Relaxed structures: F-43m InAs(110) on I-42d CuGaSe2(101)

4 cells of InAs(110) on 3 of CuGaSe2(101), with [1-1-1] along [1-3-1]; the film is strained by +1.7% and −2.5% in the plane and +0.0% along its normal. The learned potential PET-MAD placed the film on the substrate, for up to three pairs of terminations. DFT then relaxed up to 6 Å on each side of the interface, with the rest of the substrate held and the rest of the film rigid, and the same atoms of each slab alone.

The strained slab of F-43m InAs(110) alone (44 As and 44 In atoms), relaxed in r2SCAN+rVV10:
88
Lattice="8.3915 6.1885 0 -8.3915 6.1885 0 0 0 35.84" pbc="T T F"
As -3.127 5.22 6.916
As 1.069 5.22 6.916
As 5.265 5.22 6.916
As 1.069 11.408 6.916
In -5.225 6.546 7.666
In -1.029 6.546 7.666
In 3.166 6.546 7.666
In 7.362 6.546 7.666
In -3.124 3.904 9.225
In 1.072 3.904 9.225
In 5.267 3.904 9.225
In 1.072 10.093 9.225
As -1.027 2.33 9.352
As -5.223 8.518 9.352
As -1.027 8.518 9.352
As 3.169 8.518 9.352
As -3.125 5.384 11.442
As 1.071 5.384 11.442
As 5.266 5.384 11.442
As 1.07 11.572 11.442
In -1.027 0.779 11.501
In -5.223 6.968 11.501
In -1.027 6.968 11.501
In 3.168 6.968 11.501
As -1.031 2.321 13.616
In -3.128 3.894 13.616
In 1.067 3.894 13.616
In 5.263 3.894 13.616
As -5.226 8.509 13.616
As -1.031 8.509 13.616
As 3.165 8.509 13.616
In 1.067 10.082 13.616
In -1.031 0.8 15.768
As -7.324 5.415 15.768
As -3.128 5.415 15.768
As 1.067 5.415 15.768
As 5.263 5.415 15.768
In -5.226 6.988 15.768
In -1.031 6.988 15.768
In 3.165 6.988 15.768
As -1.031 2.321 17.92
In -3.128 3.894 17.92
In 1.067 3.894 17.92
In 5.263 3.894 17.92
As -5.226 8.509 17.92
As -1.031 8.509 17.92
As 3.165 8.509 17.92
In 1.067 10.082 17.92
In -1.031 0.8 20.072
As -7.324 5.415 20.072
As -3.128 5.415 20.072
As 1.067 5.415 20.072
As 5.263 5.415 20.072
In -5.226 6.988 20.072
In -1.031 6.988 20.072
In 3.165 6.988 20.072
As -1.031 2.321 22.224
In -3.128 3.894 22.224
In 1.067 3.894 22.224
In 5.263 3.894 22.224
As -5.226 8.509 22.224
As -1.031 8.509 22.224
As 3.165 8.509 22.224
In 1.067 10.082 22.224
In -1.027 0.778 24.337
In -5.223 6.967 24.337
In -1.027 6.967 24.337
In 3.168 6.967 24.337
As -3.124 5.384 24.399
As 1.071 5.384 24.399
As 5.267 5.384 24.399
As 1.071 11.572 24.399
As -1.021 2.331 26.485
As -5.216 8.52 26.485
As -1.021 8.52 26.485
As 3.175 8.52 26.485
In -3.118 3.905 26.617
In 1.078 3.905 26.617
In 5.274 3.905 26.617
In 1.078 10.093 26.617
In -5.222 6.55 28.175
In -1.027 6.55 28.175
In 3.169 6.55 28.175
In 7.365 6.55 28.175
As -3.122 5.223 28.924
As 1.073 5.223 28.924
As 5.269 5.223 28.924
As 1.073 11.411 28.924

The interface (44 As, 30 Cu, 30 Ga, 44 In and 60 Se atoms), relaxed in r2SCAN+rVV10:
208
Lattice="8.3915 6.1885 0 -8.3915 6.1885 0 0 0 60.48" pbc="T T F"
Se -1.78 1.667 6.546
Se -4.577 7.855 6.546
Se 1.018 7.855 6.546
Cu -0.081 0.382 7.236
Cu -2.878 6.571 7.236
Cu 2.717 6.571 7.236
Cu -0.322 2.949 7.832
Cu -3.119 9.137 7.832
Cu 2.475 9.137 7.832
Se -6.889 5.226 8.129
Se -1.294 5.226 8.129
Se 4.3 5.226 8.129
Ga -5.51 7.199 8.638
Ga 0.085 7.199 8.638
Ga 5.679 7.199 8.638
Se 1.42 2.841 9.382
Se -1.377 9.029 9.382
Se 4.217 9.029 9.382
Ga -2.793 4.752 9.979
Ga 2.802 4.752 9.979
Ga 0.004 10.941 9.979
Se -4.199 6.607 10.618
Se 1.395 6.607 10.618
Se 6.989 6.607 10.618
Cu -0.005 2.265 11.221
Cu -2.803 8.454 11.221
Cu 2.792 8.454 11.221
Se -1.377 4.126 11.845
Se 4.217 4.126 11.845
Se 1.42 10.314 11.845
Cu -5.594 5.989 12.468
Cu 0 5.989 12.468
Cu 5.594 5.989 12.468
Se 1.399 1.654 13.073
Se -1.399 7.842 13.073
Se 4.196 7.842 13.073
Ga -2.797 3.527 13.716
Ga 2.797 3.527 13.716
Ga 0 9.715 13.716
Se -4.217 5.39 14.34
Se 1.377 5.39 14.34
Se 6.971 5.39 14.34
Ga 0 1.065 14.963
Ga -2.797 7.253 14.963
Ga 2.797 7.253 14.963
Se -1.399 2.938 15.606
Se -4.196 9.126 15.606
Se 1.399 9.126 15.606
Cu -5.594 4.791 16.211
Cu 0 4.791 16.211
Cu 5.594 4.791 16.211
Se -6.971 6.654 16.835
Se -1.377 6.654 16.835
Se 4.217 6.654 16.835
Cu -2.797 2.329 17.459
Cu 2.797 2.329 17.459
Cu 0 8.518 17.459
Se -4.196 4.183 18.063
Se 1.399 4.183 18.063
Se -1.399 10.371 18.063
Ga -2.797 6.055 18.706
Ga 2.797 6.055 18.706
Ga 0 12.244 18.706
Se -1.42 1.73 19.33
Se -4.217 7.919 19.33
Se 1.377 7.919 19.33
Ga 0 3.593 19.954
Ga -2.797 9.782 19.954
Ga 2.797 9.782 19.954
Se -6.993 5.466 20.597
Se -1.399 5.466 20.597
Se 4.196 5.466 20.597
Cu -5.594 7.32 21.201
Cu 0 7.32 21.201
Cu 5.594 7.32 21.201
Se 1.42 2.994 21.825
Se -1.377 9.183 21.825
Se 4.217 9.183 21.825
Cu -2.797 4.858 22.449
Cu 2.797 4.858 22.449
Cu 0 11.046 22.449
Se -4.196 6.711 23.053
Se 1.399 6.711 23.053
Se 6.993 6.711 23.053
Ga 0 2.396 23.696
Ga -2.797 8.584 23.696
Ga 2.797 8.584 23.696
Se -1.42 4.259 24.32
Se 4.174 4.259 24.32
Se 1.377 10.447 24.32
Ga -5.594 6.122 24.944
Ga 0 6.122 24.944
Ga 5.594 6.122 24.944
Se 1.377 1.798 25.605
Se -1.373 8.009 25.591
Se 4.215 8.021 25.57
Cu 2.79 3.637 26.169
Cu 0.012 9.869 26.205
Cu -2.65 3.579 26.295
Se -4.095 5.479 26.732
Se 1.393 5.483 26.794
Se 7.061 5.581 26.792
Cu 2.668 7.439 27.284
Cu -2.776 7.349 27.419
Cu -0.005 1.272 27.523
Se -4.12 9.257 27.953
Se 1.406 9.328 28.081
Se -1.457 3.014 28.313
Ga -5.516 5.043 28.613
Ga 5.548 5.04 28.578
Ga 0.048 4.892 28.723
Se 4.001 6.779 29.124
Se -1.344 6.814 29.276
Se -6.872 6.866 29.286
Ga 3.053 2.485 29.939
Ga 0.028 8.807 29.998
Ga -3.187 2.458 30.094
Se -1.666 10.478 30.529
Se 1.523 4.325 30.58
Se -4.254 4.56 30.576
In -1.867 6.495 31.993
As -4.051 7.995 32.012
As 0.273 1.666 32.087
In 2.602 6.297 32.083
As 0.465 7.845 32.192
As 4.864 7.621 32.32
In -6.036 6.377 32.544
In 6.939 6.055 32.588
As -1.732 4.845 34.142
In 0.31 3.134 34.231
In -3.712 3.143 34.307
As 2.391 4.783 34.291
In -3.971 9.356 34.302
As -5.88 4.622 34.439
In 0.431 9.25 34.426
As -1.734 10.679 34.589
In -1.764 6.208 36.432
As 0.357 1.668 36.459
In -5.953 6.248 36.522
In 2.504 6.21 36.486
In 6.678 6.257 36.539
As 0.379 7.723 36.541
As -3.856 7.804 36.454
As 4.581 7.82 36.478
In -3.833 3.125 38.636
In 0.362 3.125 38.636
As -5.931 4.698 38.636
As -1.736 4.698 38.636
As 2.46 4.698 38.636
In -3.833 9.314 38.636
In 0.362 9.314 38.636
As -1.736 10.887 38.636
As 0.362 1.604 40.788
In -5.931 6.22 40.788
In -1.736 6.22 40.788
In 2.46 6.22 40.788
In 6.656 6.22 40.788
As -3.833 7.793 40.788
As 0.362 7.793 40.788
As 4.558 7.793 40.788
In -3.833 3.125 42.94
In 0.362 3.125 42.94
As -5.931 4.698 42.94
As -1.736 4.698 42.94
As 2.46 4.698 42.94
In -3.833 9.314 42.94
In 0.362 9.314 42.94
As -1.736 10.887 42.94
As 0.362 1.604 45.092
In -5.931 6.22 45.092
In -1.736 6.22 45.092
In 2.46 6.22 45.092
In 6.656 6.22 45.092
As -3.833 7.793 45.092
As 0.362 7.793 45.092
As 4.558 7.793 45.092
In -3.833 3.125 47.244
In 0.362 3.125 47.244
As -5.931 4.698 47.244
As -1.736 4.698 47.244
As 2.46 4.698 47.244
In -3.833 9.314 47.244
In 0.362 9.314 47.244
As -1.736 10.887 47.244
As 0.366 1.636 49.42
In -5.928 6.241 49.357
In -1.732 6.241 49.357
In 2.464 6.241 49.357
In 6.659 6.241 49.357
As -3.829 7.824 49.42
As 0.367 7.824 49.42
As 4.562 7.824 49.42
As -5.921 4.688 51.505
As -1.726 4.688 51.505
As 2.47 4.688 51.505
As -1.726 10.877 51.505
In -3.823 3.115 51.637
In 0.373 3.115 51.637
In -3.823 9.303 51.637
In 0.373 9.303 51.637
In -5.927 6.658 53.195
In -1.732 6.658 53.195
In 2.464 6.658 53.195
In 6.66 6.658 53.195
As 0.368 1.796 53.944
As -3.827 7.985 53.944
As 0.368 7.985 53.944
As 4.564 7.985 53.944
